Relaxed point defects in Li2Ga2HgZnS6 (C2)

Each is one defect in a periodic cell, named by the atoms that it adds and removes. Nearby atoms may have rearranged, and its site needn't be the most stable one. Unless it was free, the lattice is the bulk crystal's, which may come from another functional.

Li in place of one S atom (Ga8Hg4Li9S23Zn4, charge -2, atomic moments summing to 0.6 μB), relaxed in r2SCAN:
48
Lattice="-2.8476 -7.949 5.5281 2.8476 -7.949 -5.5281 11.3347 0 0.0113" pbc="T T T"
S 6.875 -8.15 -4.088
S 12.626 -8.016 -4.085
Hg 11.029 -11.172 -3.225
Li 8.589 -9.555 -2.999
Ga 5.63 -6.848 -2.761
Hg 5.671 -11.972 -2.682
Li 2.739 -9.385 -2.682
Ga 11.305 -6.837 -2.705
Hg 8.515 -4.037 -2.625
Hg 3.17 -3.313 -1.859
S 10.002 -8.151 -1.422
S 1.191 -5.394 -1.393
S 9.899 -13.198 -1.324
S 4.296 -8.072 -1.346
S 7.013 -5.668 -1.328
S 4.1 -13.4 -1.192
S 7.218 -10.657 -1.176
S 1.547 -10.67 -1.053
S 9.961 -2.718 -1.069
Ga 5.235 -4.391 -0.436
Li 2.623 -6.73 -0.105
Zn 5.75 -9.308 0.01
Zn 2.615 -1.327 -0.032
Li 5.642 -14.846 0.055
Li -0.024 -14.556 0.134
Ga 8.572 -12.023 0.119
Zn 0.006 -9.386 0.108
Li 8.599 -6.914 0.109
Ga 11.261 -4.209 0.095
S 6.005 -2.343 0.06
Ga 2.789 -12.012 0.179
Zn 8.321 -1.523 0.188
S 1.275 -2.769 1.28
S 7.188 -13.429 1.372
S 9.866 -10.697 1.389
S 4.202 -10.598 1.376
S 4.339 -5.586 1.437
S 6.998 -8.036 1.533
S 10.037 -5.485 1.492
S 1.52 -13.283 1.584
S 1.374 -8.101 1.642
Li 3.889 -8.105 1.678
Li 8.472 -9.392 2.842
Ga -0.017 -6.762 2.861
Ga 5.845 -6.642 2.926
Li 2.629 -9.576 3.384
S -1.483 -7.917 4.132
S 4.415 -7.913 4.076

Li in place of one Ga atom (Ga7Hg4Li9S24Zn4, charge -2), relaxed in r2SCAN:
48
Lattice="-2.8476 -7.949 5.5281 2.8476 -7.949 -5.5281 11.3347 0 0.0113" pbc="T T T"
S 12.662 -8.009 -4.115
S 7.084 -7.926 -4.052
Hg 5.614 -11.641 -2.785
Li 2.874 -9.293 -2.813
Ga 5.7 -6.715 -2.763
Li 8.518 -9.317 -2.75
Ga 11.405 -6.759 -2.749
Hg 2.746 -3.97 -2.615
S 4.355 -7.962 -1.46
S 10.009 -8.005 -1.466
S 4.113 -13.342 -1.374
S 1.309 -5.519 -1.356
S 6.967 -5.367 -1.362
S 9.783 -13.334 -1.343
S 1.497 -10.582 -1.216
S 4.359 -2.626 -1.19
S 10.006 -2.558 -1.163
S 7.201 -10.584 -1.149
Zn 8.486 -1.242 -0.08
Li 11.337 -14.734 0.005
Li 5.669 -14.636 -0.001
Ga 2.818 -12.01 -0.035
Zn 0 -9.19 0.003
Zn 5.668 -9.177 0.005
Li 2.824 -6.769 -0.005
Li 8.509 -6.768 0.004
Li 11.33 -4.092 0.014
Ga 5.669 -4.047 0.01
Ga 8.516 -12.01 0.05
Zn 2.852 -1.242 0.092
S 4.146 -10.593 1.162
S 9.849 -10.594 1.233
S 1.338 -2.567 1.175
S 6.991 -2.636 1.207
S 1.55 -13.336 1.355
S 7.223 -13.347 1.383
S 10.019 -5.522 1.367
S 4.366 -5.369 1.371
S 1.328 -7.998 1.476
S 6.982 -7.959 1.464
Hg 8.603 -3.97 2.652
Hg 5.733 -11.651 2.808
Li 2.82 -9.317 2.75
Li 8.464 -9.294 2.812
Ga -0.068 -6.756 2.76
Ga 5.638 -6.714 2.771
S -1.323 -8.016 4.119
S 4.256 -7.931 4.056

Hg in place of one S atom (Ga8Hg5Li8S23Zn4, charge +2), relaxed in r2SCAN:
48
Lattice="-2.8476 -7.949 5.5281 2.8476 -7.949 -5.5281 11.3347 0 0.0113" pbc="T T T"
S 12.686 -7.906 -4.098
S 6.996 -8.013 -4.043
Li 2.536 -9.575 -3.068
Ga 5.902 -6.417 -3.037
Hg 5.666 -11.905 -2.754
Hg 11.325 -11.81 -2.755
Ga 11.319 -6.744 -2.762
Li 8.531 -9.297 -2.729
S 9.987 -7.968 -1.458
S 9.817 -13.382 -1.376
S 1.27 -5.368 -1.399
S 4.111 -13.381 -1.342
Hg 4.391 -8.022 -1.342
S 6.948 -5.366 -1.342
S 7.215 -10.658 -1.215
S 1.516 -10.529 -1.195
S 4.349 -2.572 -1.174
S 10.032 -2.583 -1.162
Ga 2.849 -11.965 -0.077
Li 5.683 -14.754 -0.028
Li 0.012 -14.684 -0.011
Ga 8.54 -12.086 -0.003
Zn 11.299 -9.159 0.003
Li 8.551 -6.736 -0.025
Ga 11.325 -4.051 0
Ga 5.647 -3.985 0.02
Zn 2.785 -1.211 -0.023
Zn 8.489 -1.195 0.006
Li 2.49 -6.445 0.307
Zn 6.017 -9.609 0.4
S 4.147 -10.588 1.221
S 9.799 -10.591 1.161
S 1.369 -2.669 1.187
S 6.99 -2.598 1.203
S 7.188 -13.371 1.339
S 1.521 -13.244 1.329
S 4.412 -5.433 1.316
S 7.067 -7.943 1.441
S 10.042 -5.379 1.366
S 1.289 -8.016 1.492
Hg 5.754 -11.811 2.814
Hg -0.064 -11.649 2.824
Li 2.817 -9.281 2.768
Li 8.53 -9.301 2.775
Ga -0.051 -6.751 2.769
Ga 5.672 -6.768 2.771
S 4.319 -7.992 4.041
S -1.389 -7.96 4.085

Hg in place of one S atom (Ga8Hg5Li8S23Zn4, charge -2), relaxed in r2SCAN:
48
Lattice="-2.8476 -7.949 5.5281 2.8476 -7.949 -5.5281 11.3347 0 0.0113" pbc="T T T"
S 6.795 -8.09 -4.095
S 12.723 -8.006 -4.069
Li 8.462 -9.415 -2.92
Ga 11.299 -6.841 -2.772
Hg 11.364 -11.567 -2.749
Li 2.828 -9.326 -2.717
Ga 5.64 -6.753 -2.731
Hg 8.523 -4.059 -2.693
Hg 2.868 -3.331 -1.872
S 9.967 -8.168 -1.538
S 9.84 -13.265 -1.378
S 4.289 -8.001 -1.403
S 7.119 -5.662 -1.362
S 1.159 -5.51 -1.373
S 4.072 -13.405 -1.329
S 7.148 -10.65 -1.274
S 10.038 -2.695 -1.214
S 1.581 -10.582 -1.089
Ga 5.509 -4.068 -0.45
Zn 5.716 -9.232 -0.064
Zn 2.424 -1.217 -0.078
Li 5.606 -14.849 -0.032
Ga 8.486 -12.007 -0.013
Li 8.614 -6.929 -0.002
Li 2.745 -6.723 -0.03
Ga 11.268 -4.177 0.001
Zn 8.551 -1.321 0.026
Ga 2.825 -12.067 0.106
Zn 11.223 -9.321 0.051
Li -0.045 -14.456 0.174
S 7.017 -2.729 1.085
S 4.284 -10.669 1.186
S 9.836 -10.745 1.23
S 7.187 -13.457 1.284
S 4.427 -5.537 1.329
S 1.219 -2.757 1.261
S 7.074 -8.069 1.409
S 1.212 -7.982 1.438
S 9.964 -5.432 1.392
S 1.539 -13.201 1.572
Li 3.293 -8.813 2.232
Li 8.54 -9.396 2.728
Ga 5.841 -6.702 2.714
Hg 2.891 -4.072 2.671
Ga -0.1 -6.751 2.799
S 4.536 -7.929 4.049
S -1.632 -7.782 4.081
Hg 2.041 -9.406 4.445

Hg in place of one S atom (Ga8Hg5Li8S23Zn4, charge -4), loosely relaxed in r2SCAN:
48
Lattice="-2.8476 -7.949 5.5281 2.8476 -7.949 -5.5281 11.3347 0 0.0113" pbc="T T T"
S 7.29 -8.315 -4.112
S 12.513 -7.918 -4.15
Li 2.947 -9.038 -2.982
Ga 5.829 -7.046 -2.915
Li 8.747 -9.589 -2.792
Ga 11.234 -6.681 -2.763
Hg 8.348 -3.872 -2.62
S 9.859 -7.909 -1.494
S 9.376 -13.253 -1.399
S 4.188 -13.214 -1.369
Hg 12.074 -12.6 -1.448
S 4.494 -8.061 -1.435
S 7.086 -10.5 -1.282
S 1.67 -9.927 -1.267
S 6.991 -5.54 -1.35
S 1.164 -5.45 -1.318
S 4.326 -2.875 -1.329
S 10.009 -2.588 -1.165
Li 11.02 -14.722 -0.212
Li 2.735 -6.957 -0.171
Zn 3.032 -1.403 -0.11
Li 5.58 -14.668 0.008
Ga 8.318 -11.869 0.006
Zn 11.263 -9.053 -0.036
Ga 5.703 -4.087 -0.038
Ga 11.291 -4.06 0.031
Ga 2.812 -11.374 0.119
Zn 5.887 -9.025 0.08
Li 8.545 -6.656 0.111
Zn 8.323 -1.381 0.082
Hg 1.873 -13.428 1.145
S 9.557 -10.306 1.069
S 1.345 -2.604 1.108
S 4.269 -5.493 1.196
S 7.166 -2.996 1.252
S 7.088 -13.255 1.388
S 4.405 -10.219 1.35
S 10.056 -5.332 1.421
S 1.292 -7.95 1.5
S 7.056 -7.786 1.633
Hg -0.224 -12.214 2.152
Hg 2.828 -3.944 2.666
Li 2.716 -9.326 2.821
Ga 5.42 -6.728 2.79
Ga 0.047 -6.63 2.816
Li 8.506 -9.218 2.868
S -1.223 -8.012 4.127
S 4.177 -8.035 4.141

Hg in place of one S atom (Ga8Hg5Li8S23Zn4, charge -1, atomic moments summing to 0.6 μB), relaxed in r2SCAN:
48
Lattice="-2.8476 -7.949 5.5281 2.8476 -7.949 -5.5281 11.3347 0 0.0113" pbc="T T T"
S 6.835 -8.085 -4.186
S 12.726 -7.986 -4.082
Li 8.483 -9.376 -2.911
Ga 5.64 -6.761 -2.781
Ga 11.329 -6.786 -2.795
Li 2.817 -9.313 -2.734
Hg 8.549 -4.008 -2.708
Hg 11.465 -11.797 -2.61
Hg 2.554 -3.086 -2.108
S 9.994 -8.1 -1.558
S 4.09 -13.38 -1.352
S 4.306 -7.998 -1.442
S 7.15 -5.67 -1.368
S 1.213 -5.446 -1.397
S 9.772 -13.34 -1.347
S 7.14 -10.61 -1.309
S 10.034 -2.667 -1.215
S 1.606 -10.576 -1.081
Hg 4.89 -2.015 -1.012
Ga 8.436 -12.001 -0.056
Zn 5.695 -9.23 -0.071
Li 2.767 -6.724 -0.055
Ga 5.863 -4.194 -0.104
Zn 2.432 -1.179 -0.127
Li 5.591 -14.825 -0.05
Zn 11.263 -9.263 -0.01
Li 8.605 -6.967 0.027
Ga 11.28 -4.149 -0.017
Zn 8.552 -1.321 0.048
Ga 2.841 -12.07 0.113
Li -0.027 -14.444 0.201
S 9.753 -10.629 1.11
S 4.289 -10.668 1.183
S 1.211 -2.707 1.223
S 7.184 -13.428 1.278
S 4.438 -5.489 1.328
S 7.152 -2.776 1.262
S 7.001 -8.055 1.434
S 9.993 -5.447 1.353
S 1.236 -7.99 1.45
S 1.542 -13.158 1.606
Li 3.198 -8.925 2.283
Li 8.5 -9.327 2.722
Hg 2.845 -3.968 2.652
Ga 5.731 -6.768 2.765
Ga -0.071 -6.735 2.787
S 4.387 -8.016 4.085
S -1.628 -7.723 4.064

Hg in place of one S atom (Ga8Hg5Li8S23Zn4, charge -3, atomic moments summing to 0.7 μB), loosely relaxed in r2SCAN:
48
Lattice="-2.8476 -7.949 5.5281 2.8476 -7.949 -5.5281 11.3347 0 0.0113" pbc="T T T"
S 7.271 -8.275 -4.115
S 12.459 -7.947 -4.11
Li 2.947 -9 -2.975
Ga 5.868 -6.954 -2.873
Li 8.725 -9.564 -2.798
Ga 11.188 -6.718 -2.709
Hg 8.425 -3.841 -2.639
S 4.302 -13.159 -1.463
Hg 11.97 -12.469 -1.459
S 9.4 -13.247 -1.405
S 4.481 -8 -1.445
S 9.845 -7.963 -1.425
S 7.023 -5.499 -1.359
S 4.246 -2.9 -1.392
S 1.708 -9.971 -1.267
S 7.128 -10.484 -1.223
S 1.083 -5.465 -1.228
S 10.008 -2.545 -1.149
Ga 2.977 -11.561 -0.151
Li 10.905 -14.688 -0.136
Li 2.75 -6.899 -0.126
Ga 5.676 -4.062 -0.096
Zn 3.035 -1.376 -0.129
Li 5.609 -14.673 -0.011
Zn 11.28 -9.11 0.005
Ga 8.363 -11.869 0.059
Zn 5.807 -9.056 0.074
Li 8.527 -6.656 0.138
Ga 11.245 -4.007 0.088
Zn 8.282 -1.364 0.069
Hg 1.87 -13.485 1.007
S 1.342 -2.559 1.116
S 9.696 -10.434 1.184
S 4.292 -5.478 1.187
S 7.109 -2.971 1.216
S 4.317 -10.35 1.281
S 7.103 -13.277 1.396
S 1.28 -7.941 1.514
S 10.005 -5.288 1.505
S 7.04 -7.851 1.608
Hg -0.268 -12.557 2.243
Hg 2.964 -3.812 2.585
Li 2.697 -9.367 2.782
Ga 5.449 -6.738 2.759
Ga 0.061 -6.59 2.805
Li 8.57 -9.187 2.89
S 4.174 -8.04 4.083
S -1.225 -7.857 4.217

Hg in place of one Ga atom (Ga7Hg5Li8S24Zn4, charge -1), loosely relaxed in r2SCAN:
48
Lattice="-2.8476 -7.949 5.5281 2.8476 -7.949 -5.5281 11.3347 0 0.0113" pbc="T T T"
S 12.659 -8.036 -4.137
S 7.108 -7.92 -4.051
Hg 11.355 -11.854 -2.768
Ga 11.386 -6.789 -2.793
Ga 5.702 -6.729 -2.776
Hg 5.709 -11.745 -2.732
Li 8.528 -9.309 -2.747
Li 2.827 -9.238 -2.745
Hg 2.832 -3.916 -2.723
S 4.368 -7.956 -1.456
S 10.013 -7.983 -1.464
S 1.447 -5.595 -1.468
S 4.104 -13.339 -1.38
S 6.959 -5.377 -1.363
S 9.768 -13.356 -1.32
S 9.925 -2.468 -1.313
S 1.492 -10.569 -1.207
S 4.357 -2.631 -1.187
S 7.225 -10.563 -1.132
Zn 8.435 -1.226 -0.071
Li 11.336 -14.744 0.003
Li 5.668 -14.625 -0.004
Ga 2.819 -12.002 -0.039
Zn 0 -9.168 0.003
Zn 5.668 -9.178 0.004
Li 2.869 -6.801 0.028
Li 8.466 -6.796 -0.031
Hg 0.005 -4.095 0.019
Ga 5.669 -4.051 0.005
Ga 8.518 -12.003 0.055
Zn 2.904 -1.227 0.081
S 4.124 -10.57 1.147
S 9.855 -10.581 1.225
S 6.988 -2.638 1.199
S 1.563 -13.357 1.327
S 1.427 -2.467 1.341
S 7.225 -13.343 1.385
S 4.376 -5.382 1.367
S 1.324 -7.976 1.471
S 6.973 -7.951 1.457
S 9.876 -5.596 1.486
Li 2.807 -9.31 2.747
Li 8.505 -9.245 2.745
Hg 5.648 -11.739 2.757
Ga -0.054 -6.79 2.803
Ga 5.638 -6.731 2.78
S -1.324 -8.049 4.14
S 4.233 -7.927 4.051

Zn in place of one S atom (Ga8Hg4Li8S23Zn5, charge +2), relaxed in r2SCAN:
48
Lattice="-2.8476 -7.949 5.5281 2.8476 -7.949 -5.5281 11.3347 0 0.0113" pbc="T T T"
S 12.701 -7.948 -4.055
S 6.919 -7.996 -4.042
Hg 11.365 -11.759 -2.794
Li 2.734 -9.397 -2.84
Li 8.462 -9.245 -2.771
Ga 5.549 -6.789 -2.754
Ga 11.316 -6.754 -2.765
Hg 5.478 -11.842 -2.718
S 9.975 -7.985 -1.472
S 9.837 -13.407 -1.424
S 1.236 -5.336 -1.425
S 6.977 -5.281 -1.401
S 4.09 -13.452 -1.347
S 7.221 -10.737 -1.301
S 1.532 -10.599 -1.177
S 4.318 -2.572 -1.214
S 10.021 -2.55 -1.194
Zn 5.379 -7.083 -0.383
Li 8.579 -6.652 -0.094
Ga 5.721 -3.902 -0.055
Li 5.621 -14.795 0.021
Li 11.327 -14.744 -0.017
Ga 2.787 -12.103 -0.018
Ga 8.55 -12.131 -0.032
Zn 11.292 -9.206 -0.033
Ga 11.297 -4.029 -0.025
Zn 2.795 -1.198 -0.041
Zn 8.505 -1.196 0.029
Zn 5.904 -9.759 0.239
Li 2.482 -6.52 0.169
S 9.783 -10.622 1.126
S 4.098 -10.652 1.203
S 4.439 -5.456 1.219
S 1.321 -2.631 1.16
S 6.981 -2.551 1.229
S 7.193 -13.403 1.303
S 6.895 -7.951 1.268
S 10.037 -5.378 1.342
S 1.471 -13.379 1.358
S 1.283 -8.026 1.439
Hg 5.799 -11.794 2.741
Hg -0.004 -11.742 2.727
Li 2.797 -9.285 2.743
Li 8.522 -9.338 2.702
Ga -0.065 -6.785 2.726
Ga 5.62 -6.75 2.811
S -1.416 -7.997 4.021
S 4.304 -8.01 4.051

Zn in place of one S atom (Ga8Hg4Li8S23Zn5, charge +4), relaxed in r2SCAN:
48
Lattice="-2.8476 -7.949 5.5281 2.8476 -7.949 -5.5281 11.3347 0 0.0113" pbc="T T T"
S 12.696 -7.959 -4.142
S 6.854 -8.068 -3.986
Ga 5.876 -6.291 -3.31
Li 2.673 -9.466 -3.024
Hg 11.359 -11.763 -2.805
Ga 11.339 -6.81 -2.806
Li 8.475 -9.292 -2.726
Hg 5.392 -11.774 -2.622
S 9.991 -8.03 -1.525
S 6.805 -5.327 -1.456
S 9.847 -13.385 -1.418
S 1.226 -5.392 -1.446
S 4.06 -13.459 -1.327
S 7.187 -10.727 -1.276
S 1.534 -10.501 -1.267
S 4.268 -2.496 -1.262
S 9.975 -2.617 -1.147
Ga 2.771 -11.983 -0.141
Zn 2.71 -1.194 -0.076
Li 5.57 -14.88 -0.012
Li 11.299 -14.732 -0.041
Ga 8.531 -12.145 -0.045
Zn 11.294 -9.205 -0.047
Li 8.765 -6.847 0.011
Ga 11.286 -4.108 -0.026
Ga 5.554 -3.789 -0.01
Zn 8.448 -1.212 0.025
Zn 5.935 -6.717 0.052
Li 2.416 -6.448 0.287
Zn 5.947 -9.862 0.38
S 9.751 -10.617 1.091
S 1.341 -2.703 1.114
S 7.182 -13.502 1.236
S 1.377 -13.213 1.24
S 6.943 -2.569 1.222
S 4.113 -10.749 1.269
S 4.438 -5.472 1.253
S 6.958 -8.078 1.45
S 1.25 -8.047 1.445
S 10.019 -5.394 1.368
Hg 6.03 -11.856 2.669
Li 2.796 -9.301 2.668
Ga -0.078 -6.803 2.733
Hg -0.165 -11.66 2.815
Li 8.599 -9.46 2.818
Ga 5.615 -6.781 2.952
S 4.241 -8.068 4.046
S -1.461 -7.966 4.036

Zn in place of one S atom (Ga8Hg4Li8S23Zn5, charge -2), loosely relaxed in r2SCAN:
48
Lattice="-2.8476 -7.949 5.5281 2.8476 -7.949 -5.5281 11.3347 0 0.0113" pbc="T T T"
S 7.281 -8.228 -4.009
S 12.532 -8.016 -3.986
Ga 5.689 -6.934 -2.851
Hg 5.81 -11.641 -2.837
Li 2.926 -9.137 -2.761
Li 8.697 -9.428 -2.671
Hg 8.406 -3.891 -2.653
Hg 11.441 -11.616 -2.635
Ga 11.292 -6.672 -2.646
S 4.366 -13.158 -1.417
S 9.667 -13.156 -1.357
S 9.934 -7.9 -1.354
S 4.243 -2.856 -1.389
S 4.413 -8.024 -1.294
S 6.988 -5.509 -1.308
S 1.257 -5.328 -1.322
S 1.552 -10.291 -1.171
S 7.187 -10.451 -1.107
S 10.005 -2.571 -1.146
Li 10.844 -14.741 -0.061
Ga 5.638 -4.076 -0.13
Ga 2.811 -11.904 0.034
Li 2.792 -6.757 -0.018
Ga 0.023 -3.985 0.024
Zn 3.118 -1.358 -0.018
Zn 8.405 -1.25 0.028
Li 5.652 -14.668 0.071
Ga 8.474 -11.817 0.14
Zn 11.267 -9.103 0.111
Li 8.517 -6.675 0.145
Zn 5.728 -9.117 0.196
Zn 1.894 -13.915 0.8
S 7.003 -2.744 1.16
S 1.357 -2.512 1.156
S 4.192 -10.485 1.291
S 4.362 -5.376 1.312
S 7.211 -13.273 1.416
S 9.78 -10.426 1.354
S 10.093 -5.295 1.478
S 1.299 -7.911 1.56
S 7.065 -7.872 1.651
Hg -0.085 -12.732 1.801
Li 2.769 -9.314 2.845
Ga 5.591 -6.635 2.806
Ga 0.14 -6.525 2.876
Li 8.609 -9.118 3.018
S 4.28 -7.92 4.11
S -1.177 -7.586 4.463

Zn in place of one S atom (Ga8Hg4Li8S23Zn5, charge -4), loosely relaxed in r2SCAN:
48
Lattice="-2.8476 -7.949 5.5281 2.8476 -7.949 -5.5281 11.3347 0 0.0113" pbc="T T T"
S 7.344 -8.277 -4.157
S 12.458 -8.095 -4.052
Ga 5.885 -6.818 -3.05
Li 2.959 -9.139 -2.876
Li 8.72 -9.57 -2.785
Ga 11.232 -6.775 -2.682
Hg 11.8 -11.814 -1.937
S 4.608 -7.963 -1.569
S 9.407 -13.32 -1.389
S 4.226 -13.055 -1.356
S 9.839 -7.971 -1.399
S 7.024 -5.469 -1.39
S 4.162 -2.932 -1.438
S 1.244 -5.492 -1.35
S 7.151 -10.529 -1.199
S 10.079 -2.563 -1.151
S 1.96 -9.488 -0.788
Ga 5.614 -4.094 -0.15
Li 10.762 -14.699 -0.053
Li 2.699 -7.21 -0.121
Zn 3.056 -1.356 -0.093
Li 5.621 -14.652 -0.041
Ga 2.631 -11.53 0.025
Zn 5.748 -9.095 0.039
Ga 0.039 -4.077 -0.022
Ga 8.395 -11.915 0.075
Zn 11.213 -9.087 0.117
Li 8.481 -6.66 0.107
Zn 8.286 -1.436 0.056
Zn 1.931 -13.695 0.717
S 1.387 -2.6 1.109
S 4.27 -5.552 1.174
S 7.032 -2.993 1.181
S 9.734 -10.517 1.28
S 4.298 -10.391 1.311
S 10.075 -5.336 1.327
S 7.14 -13.325 1.425
S 7.029 -7.897 1.595
S 1.147 -7.891 1.742
Hg -0.088 -12.802 1.911
Hg 2.97 -3.921 2.623
Li 2.679 -9.376 2.802
Ga 5.448 -6.78 2.774
Hg 5.613 -11.756 2.872
Li 8.607 -9.119 2.939
Ga 0.009 -6.408 2.897
S 4.176 -8.082 4.102
S -1.273 -7.534 4.49

Zn in place of one S atom (Ga8Hg4Li8S23Zn5, charge +3, atomic moments summing to 0.5 μB), relaxed in r2SCAN:
48
Lattice="-2.8476 -7.949 5.5281 2.8476 -7.949 -5.5281 11.3347 0 0.0113" pbc="T T T"
S 12.704 -7.954 -4.091
S 6.89 -8.041 -3.991
Li 2.658 -9.481 -2.936
Ga 5.705 -6.552 -2.913
Hg 11.366 -11.762 -2.796
Ga 11.328 -6.787 -2.776
Hg 5.412 -11.826 -2.667
Li 8.478 -9.277 -2.734
S 9.98 -7.999 -1.481
S 9.839 -13.405 -1.438
S 1.238 -5.37 -1.431
S 6.959 -5.25 -1.386
S 4.075 -13.474 -1.318
S 7.203 -10.757 -1.302
S 1.528 -10.582 -1.186
S 10.006 -2.589 -1.176
S 4.302 -2.526 -1.217
Zn 5.605 -6.906 -0.311
Li 8.636 -6.698 -0.07
Li 5.615 -14.847 0.005
Li 11.318 -14.725 -0.016
Ga 8.543 -12.152 -0.045
Ga 2.785 -12.076 -0.043
Zn 11.287 -9.211 -0.031
Ga 11.296 -4.078 -0.026
Ga 5.655 -3.835 -0.011
Zn 2.744 -1.194 -0.043
Zn 8.494 -1.191 0.01
Li 2.462 -6.536 0.198
Zn 5.934 -9.805 0.287
S 9.755 -10.625 1.111
S 1.319 -2.668 1.143
S 4.106 -10.678 1.227
S 4.433 -5.464 1.201
S 6.98 -2.539 1.233
S 7.193 -13.459 1.276
S 6.915 -7.979 1.283
S 1.434 -13.31 1.358
S 10.029 -5.39 1.357
S 1.261 -8.044 1.453
Hg 5.918 -11.786 2.661
Li 8.536 -9.371 2.737
Li 2.797 -9.288 2.719
Ga -0.076 -6.796 2.735
Hg -0.089 -11.674 2.785
Ga 5.619 -6.753 2.824
S -1.443 -7.984 4.037
S 4.294 -8.026 4.03

Zn in place of one S atom (Ga8Hg4Li8S23Zn5, charge -1, atomic moments summing to 0.6 μB), relaxed in r2SCAN:
48
Lattice="-2.8476 -7.949 5.5281 2.8476 -7.949 -5.5281 11.3347 0 0.0113" pbc="T T T"
S 7.188 -8.079 -4.049
S 12.519 -8.052 -3.935
Hg 5.845 -11.626 -2.873
Li 8.622 -9.344 -2.686
Li 2.88 -9.213 -2.713
Ga 5.766 -6.84 -2.728
Hg 11.416 -11.615 -2.649
Ga 11.274 -6.698 -2.616
S 4.389 -13.163 -1.462
S 4.39 -7.974 -1.351
S 4.218 -2.82 -1.356
S 9.683 -13.184 -1.349
S 9.929 -7.938 -1.324
S 6.998 -5.401 -1.338
S 1.247 -5.338 -1.312
S 7.195 -10.46 -1.114
S 1.557 -10.418 -1.099
S 10.017 -2.541 -1.123
Ga 5.613 -4.029 -0.095
Li 10.795 -14.808 -0.05
Li 5.691 -14.637 0.014
Ga 2.962 -11.955 0.044
Li 2.766 -6.745 0.009
Ga 0.023 -3.979 0.029
Zn 3.041 -1.34 -0.025
Zn 8.395 -1.239 0.042
Ga 8.482 -11.85 0.129
Zn 11.266 -9.164 0.132
Zn 5.74 -9.086 0.141
Li 8.52 -6.655 0.121
Zn 1.899 -13.939 0.726
S 6.96 -2.691 1.194
S 1.344 -2.505 1.177
S 4.206 -10.448 1.266
S 4.372 -5.386 1.311
S 7.207 -13.299 1.416
S 9.837 -10.55 1.375
S 10.077 -5.285 1.466
S 1.281 -7.931 1.561
S 7.077 -7.871 1.601
Hg -0.036 -12.843 1.924
Hg 5.663 -11.749 2.812
Ga 5.616 -6.65 2.799
Ga 0.127 -6.522 2.846
Li 2.754 -9.313 2.851
Li 8.605 -9.162 2.957
S 4.294 -7.935 4.091
S -1.211 -7.575 4.445

Zn in place of one S atom (Ga8Hg4Li8S23Zn5, charge -3, atomic moments summing to 0.7 μB), loosely relaxed in r2SCAN:
48
Lattice="-2.8476 -7.949 5.5281 2.8476 -7.949 -5.5281 11.3347 0 0.0113" pbc="T T T"
S 7.285 -8.273 -4.074
S 12.478 -8.082 -4.019
Hg 5.82 -11.73 -2.883
Ga 5.745 -6.909 -2.94
Li 2.956 -9.12 -2.831
Li 8.718 -9.513 -2.742
Ga 11.259 -6.733 -2.667
Hg 8.442 -3.884 -2.639
Hg 11.512 -11.531 -2.425
S 4.139 -2.911 -1.472
S 9.544 -13.267 -1.361
S 4.331 -13.138 -1.4
S 4.482 -8.013 -1.391
S 9.886 -7.937 -1.367
S 6.979 -5.522 -1.37
S 1.248 -5.402 -1.359
S 7.172 -10.498 -1.153
S 10.041 -2.587 -1.146
S 1.774 -10.001 -0.983
Ga 5.579 -4.093 -0.209
Li 10.798 -14.765 -0.061
Li 2.759 -6.901 -0.064
Zn 3.082 -1.376 -0.072
Li 5.635 -14.695 0.024
Ga 2.778 -11.811 0.044
Ga 0.031 -4.049 0.009
Zn 8.327 -1.346 0.011
Ga 8.428 -11.892 0.099
Zn 5.73 -9.137 0.134
Zn 11.238 -9.107 0.119
Li 8.492 -6.661 0.141
Zn 1.882 -13.87 0.744
S 6.947 -2.852 1.072
S 1.366 -2.558 1.126
S 4.302 -5.453 1.234
S 4.241 -10.482 1.315
S 9.736 -10.475 1.309
S 7.168 -13.321 1.414
S 10.097 -5.313 1.438
S 1.253 -7.919 1.61
S 7.034 -7.896 1.625
Hg -0.113 -12.75 1.779
Li 2.714 -9.374 2.816
Ga 5.511 -6.7 2.782
Ga 0.109 -6.489 2.867
Li 8.59 -9.134 2.977
S 4.21 -8.009 4.078
S -1.212 -7.574 4.448

Zn in place of one Ga atom (Ga7Hg4Li8S24Zn5, charge -1), relaxed in r2SCAN:
48
Lattice="-2.8476 -7.949 5.5281 2.8476 -7.949 -5.5281 11.3347 0 0.0113" pbc="T T T"
S 7.05 -7.958 -4.064
S 12.679 -7.989 -4.083
Hg 5.649 -11.727 -2.775
Li 2.854 -9.294 -2.783
Li 8.513 -9.309 -2.756
Ga 5.69 -6.734 -2.766
Ga 11.369 -6.748 -2.752
Hg 2.795 -3.926 -2.69
S 4.342 -7.967 -1.46
S 10.002 -7.99 -1.458
S 4.116 -13.342 -1.362
S 1.299 -5.458 -1.361
S 6.959 -5.383 -1.358
S 9.783 -13.344 -1.344
S 1.507 -10.578 -1.196
S 7.191 -10.578 -1.164
S 4.352 -2.631 -1.188
S 10.011 -2.586 -1.178
Li 5.668 -14.678 -0.002
Li 11.336 -14.722 0.004
Ga 2.829 -12.003 -0.012
Ga 8.508 -12.004 0.028
Zn 0 -9.18 0.003
Zn 5.668 -9.172 0.005
Li 2.828 -6.76 -0.005
Li 8.509 -6.757 0.004
Zn 0.001 -4.065 0.005
Ga 5.668 -4.05 0.008
Zn 2.837 -1.24 0.04
Zn 8.5 -1.239 -0.027
S 4.155 -10.584 1.18
S 9.84 -10.588 1.215
S 1.334 -2.591 1.197
S 6.994 -2.638 1.203
S 1.549 -13.345 1.353
S 7.216 -13.346 1.369
S 10.031 -5.458 1.374
S 4.375 -5.387 1.367
S 1.336 -7.983 1.465
S 6.998 -7.964 1.461
Hg 8.551 -3.922 2.723
Hg 5.699 -11.727 2.799
Li 2.821 -9.308 2.758
Li 8.48 -9.298 2.784
Ga -0.034 -6.747 2.763
Ga 5.65 -6.736 2.772
S -1.341 -7.997 4.087
S 4.291 -7.962 4.067
